Relaxed structures from a DFT study of these cases:
- Sb in place of one Ti atom 1.3 Å below the Al-terminated Al3Ti(110) surface
- Sb in place of one Ti atom 4.0 Å below the Al-terminated Al3Ti(110) surface

They can include metastable forms, forms that only their symmetry keeps from distorting, and reference structures, such as a clean host or a free molecule. Many lattices were held, and may come from another functional. Learned potentials proposed many of the starting structures, and made any amorphous part.

A slab (42 Al, 1 Sb and 11 Ti atoms), relaxed in rev-vdW-DF2 with the first 18 atoms held:
54
Lattice="9.1961 0 0 -4.0263 7.6053 0 0 0 24.3" pbc="T T F"
Al 4.598 0 5.5
Al 6.992 1.268 5.5
Al 0.191 2.535 5.5
Al 2.585 3.803 5.5
Al 4.979 5.07 5.5
Al -1.823 6.338 5.5
Ti 0 0 6.854
Al 2.394 1.268 6.854
Ti 4.789 2.535 6.854
Al -2.013 3.803 6.854
Ti 0.381 5.07 6.854
Al 2.776 6.338 6.854
Al 4.598 0 8.209
Al 6.992 1.268 8.209
Al 0.191 2.535 8.209
Al 2.585 3.803 8.209
Al 4.979 5.07 8.209
Al -1.823 6.338 8.209
Ti 2.39 1.265 9.616
Al 4.789 2.535 9.565
Ti -2.009 3.805 9.616
Al 0.388 5.073 9.573
Al 5.163 7.601 9.573
Ti 2.775 6.338 9.681
Al 6.991 1.265 10.939
Al 0.19 2.534 10.92
Al 2.585 3.804 10.939
Al 4.977 5.07 10.939
Al -1.823 6.337 10.92
Al 0.573 7.604 10.939
Al 2.382 1.261 12.294
Ti 4.788 2.534 12.269
Al -2.002 3.808 12.294
Ti 0.398 5.079 12.283
Ti 5.151 7.595 12.282
Al 2.774 6.337 12.511
Al 4.555 0.018 13.642
Al 6.998 1.312 13.64
Al 0.189 2.534 13.602
Al 2.576 3.757 13.642
Al 5.02 5.049 13.64
Al -1.824 6.337 13.603
Ti 2.314 1.225 15
Al 4.787 2.534 15.038
Ti -1.937 3.843 15.001
Al 0.541 5.155 15.115
Al 5.003 7.517 15.112
Al 0.187 2.532 16.232
Al -1.826 6.336 16.233
Al 4.411 0.265 16.443
Al 6.874 1.563 16.438
Al 2.699 3.496 16.443
Al 5.16 4.805 16.44
Sb 2.768 6.328 16.915

A slab (42 Al, 1 Sb and 11 Ti atoms), relaxed in rev-vdW-DF2 with the first 18 atoms held:
54
Lattice="9.1961 0 0 -4.0263 7.6053 0 0 0 24.3" pbc="T T F"
Al 4.598 0 5.5
Al 6.992 1.268 5.5
Al 0.191 2.535 5.5
Al 2.585 3.803 5.5
Al 4.979 5.07 5.5
Al -1.823 6.338 5.5
Ti 0 0 6.854
Al 2.394 1.268 6.854
Ti 4.789 2.535 6.854
Al -2.013 3.803 6.854
Ti 0.381 5.07 6.854
Al 2.776 6.338 6.854
Al 4.598 0 8.209
Al 6.992 1.268 8.209
Al 0.191 2.535 8.209
Al 2.585 3.803 8.209
Al 4.979 5.07 8.209
Al -1.823 6.338 8.209
Al 0.005 0.002 9.56
Ti 2.401 1.271 9.634
Ti 7.176 3.799 9.634
Al 0.376 5.068 9.56
Al 4.789 2.535 9.708
Ti 2.775 6.338 9.657
Al 7.024 1.274 10.901
Al 0.191 2.534 10.939
Al 2.553 3.795 10.901
Al 5.003 5.093 10.901
Al -1.823 6.337 10.939
Al 0.548 7.582 10.901
Al 2.382 1.259 12.314
Al -2 3.808 12.314
Ti 0.409 5.084 12.282
Al 2.775 6.337 12.328
Ti 5.142 7.59 12.282
Sb 4.789 2.535 13.428
Al 0.19 2.534 13.662
Al -1.823 6.337 13.662
Al 7.171 1.134 13.762
Al 2.405 3.934 13.761
Al 4.97 5.292 13.762
Al 0.58 7.382 13.762
Ti 2.485 1.314 15.131
Ti 7.093 3.754 15.131
Ti 2.775 6.337 15.063
Al 0.077 0.04 15.259
Al 0.304 5.029 15.259
Al 4.789 2.534 16.207
Al 0.191 2.534 16.342
Al -1.822 6.337 16.342
Al 7.055 1.174 16.404
Al 2.522 3.894 16.403
Al 4.938 5.174 16.404
Al 0.613 7.501 16.404
